Relaxed crystal structures

Ir2InB (P-62m), relaxed in r2SCAN:
{"group": "P-62m", "cell": {"a": 5.613, "c": 13.208}, "sites": [["Ir", "6i", 0.4806, 0, 0.1086], ["Ir", "6i", 0.5154, 0, 0.3241], ["B", "2c", "1/3", "2/3", 0], ["B", "4h", "1/3", "2/3", 0.2257], ["In", "2d", "1/3", "2/3", 0.5], ["In", "2e", 0, 0, 0.131], ["In", "2e", 0, 0, 0.384]]}

Ir2SnB (P-62m), relaxed in r2SCAN:
{"group": "P-62m", "cell": {"a": 5.612, "c": 13.21}, "sites": [["Ir", "6i", 0.459, 0, 0.11], ["Ir", "6i", 0.4604, 0, 0.3298], ["B", "2c", "1/3", "2/3", 0], ["B", "4h", "1/3", "2/3", 0.2282], ["Sn", "2d", "1/3", "2/3", 0.5], ["Sn", "2e", 0, 0, 0.1294], ["Sn", "2e", 0, 0, 0.386]]}

Ir6In2PbB3 (P-62m), relaxed in r2SCAN:
{"group": "P-62m", "cell": {"a": 5.638, "c": 13.341}, "sites": [["Ir", "6i", 0.4731, 0, 0.1071], ["Ir", "6i", 0.4751, 0, 0.3204], ["B", "2c", "1/3", "2/3", 0], ["B", "4h", "1/3", "2/3", 0.2225], ["Pb", "2d", "1/3", "2/3", 0.5], ["In", "2e", 0, 0, 0.1241], ["In", "2e", 0, 0, 0.3718]]}

Ir6In2B3Sb (P-62m), relaxed in r2SCAN:
{"group": "P-62m", "cell": {"a": 5.645, "c": 13.052}, "sites": [["Ir", "6i", 0.4735, 0, 0.1098], ["Ir", "6i", 0.4794, 0, 0.3289], ["B", "2c", "1/3", "2/3", 0], ["B", "4h", "1/3", "2/3", 0.2264], ["Sb", "2d", "1/3", "2/3", 0.5], ["In", "2e", 0, 0, 0.1282], ["In", "2e", 0, 0, 0.3862]]}

Ir6In2SnB3 (P-62m), no spin, relaxed in r2SCAN:
{"group": "P-62m", "cell": {"a": 5.633, "c": 13.103}, "sites": [["Ir", "6i", 0.4726, 0, 0.1093], ["Ir", "6i", 0.4754, 0, 0.3278], ["B", "2c", "1/3", "2/3", 0], ["B", "4h", "1/3", "2/3", 0.2263], ["Sn", "2d", "1/3", "2/3", 0.5], ["In", "2e", 0, 0, 0.1262], ["In", "2e", 0, 0, 0.3772]]}

Ir6InSn2B3 (P-62m), relaxed in r2SCAN:
{"group": "P-62m", "cell": {"a": 5.619, "c": 13.132}, "sites": [["Ir", "6i", 0.4734, 0, 0.1094], ["Ir", "6i", 0.4631, 0, 0.329], ["B", "2c", "1/3", "2/3", 0], ["B", "4h", "1/3", "2/3", 0.2259], ["Sn", "2d", "1/3", "2/3", 0.5], ["In", "2e", 0, 0, 0.129], ["Sn", "2e", 0, 0, 0.3859]]}

Ir4GaB3 (Pmmm), relaxed in r2SCAN:
{"group": "Pmmm", "cell": {"a": 2.82, "b": 2.785, "c": 12.247}, "sites": [["Ga", "1f", 0.5, 0.5, 0], ["Ir", "2q", 0, 0, 0.1575], ["B", "2t", 0.5, 0.5, 0.2366], ["Ir", "2s", 0.5, 0, 0.3749], ["B", "1h", 0.5, 0.5, 0.5]]}

Ir4GaB3 (Pmmm), no spin, relaxed in r2SCAN:
{"group": "Pmmm", "cell": {"a": 3.138, "b": 2.763, "c": 11.188}, "sites": [["Ga", "1f", 0.5, 0.5, 0], ["Ir", "2q", 0, 0, 0.135], ["B", "2r", 0, 0.5, 0.2805], ["Ir", "2s", 0.5, 0, 0.3555], ["B", "1h", 0.5, 0.5, 0.5]]}

Ir6GaSn2B3 (P-62m), relaxed in r2SCAN:
{"group": "P-62m", "cell": {"a": 5.563, "c": 13.135}, "sites": [["Ir", "6i", 0.4471, 0, 0.1096], ["Ir", "6i", 0.4641, 0, 0.3286], ["B", "2c", "1/3", "2/3", 0], ["B", "4h", "1/3", "2/3", 0.2247], ["Sn", "2d", "1/3", "2/3", 0.5], ["Ga", "2e", 0, 0, 0.1166], ["Sn", "2e", 0, 0, 0.3833]]}

Ir15In3Sn4B8 (P-62m), relaxed in r2SCAN:
{"group": "P-62m", "cell": {"a": 5.63, "c": 16.019}, "sites": [["Ir", "3f", 0.4724, 0, 0], ["Ir", "6i", 0.4699, 0, 0.1797], ["Ir", "6i", 0.4619, 0, 0.3597], ["B", "4h", "1/3", "2/3", 0.0915], ["B", "4h", "1/3", "2/3", 0.2753], ["Sn", "2d", "1/3", "2/3", 0.5], ["In", "1a", 0, 0, 0], ["In", "2e", 0, 0, 0.204], ["Sn", "2e", 0, 0, 0.4073]]}

Ir6CdSn2B3 (P-62m), relaxed in r2SCAN:
{"group": "P-62m", "cell": {"a": 5.628, "c": 13.034}, "sites": [["Ir", "6i", 0.4924, 0, 0.1089], ["Ir", "6i", 0.4674, 0, 0.3282], ["B", "2c", "1/3", "2/3", 0], ["B", "4h", "1/3", "2/3", 0.2246], ["Sn", "2d", "1/3", "2/3", 0.5], ["Cd", "2e", 0, 0, 0.123], ["Sn", "2e", 0, 0, 0.3846]]}

Ir6InSn2B3 (P-62m), relaxed in r2SCAN:
{"group": "P-62m", "cell": {"a": 5.602, "c": 13.29}, "sites": [["Ir", "6i", 0.4595, 0, 0.1089], ["Ir", "6i", 0.4591, 0, 0.3268], ["B", "2c", "1/3", "2/3", 0], ["B", "4h", "1/3", "2/3", 0.2284], ["In", "2d", "1/3", "2/3", 0.5], ["Sn", "2e", 0, 0, 0.1298], ["Sn", "2e", 0, 0, 0.3845]]}

Ir6InSn2B3 (Pmma), relaxed in r2SCAN:
{"group": "Pmma", "cell": {"a": 5.449, "b": 9.445, "c": 6.605}, "sites": [["Ir", "2a", 0, 0, 0], ["Ir", "4g", 0, 0.3267, 0], ["Ir", "2e", 0.25, 0, 0.3613], ["Ir", "4k", 0.25, 0.3366, 0.3607], ["B", "2f", 0.25, 0.5, 0.1389], ["B", "4k", 0.25, 0.1668, 0.1497], ["In", "2f", 0.25, 0.5, 0.7028], ["Sn", "4k", 0.25, 0.1692, 0.6999]]}
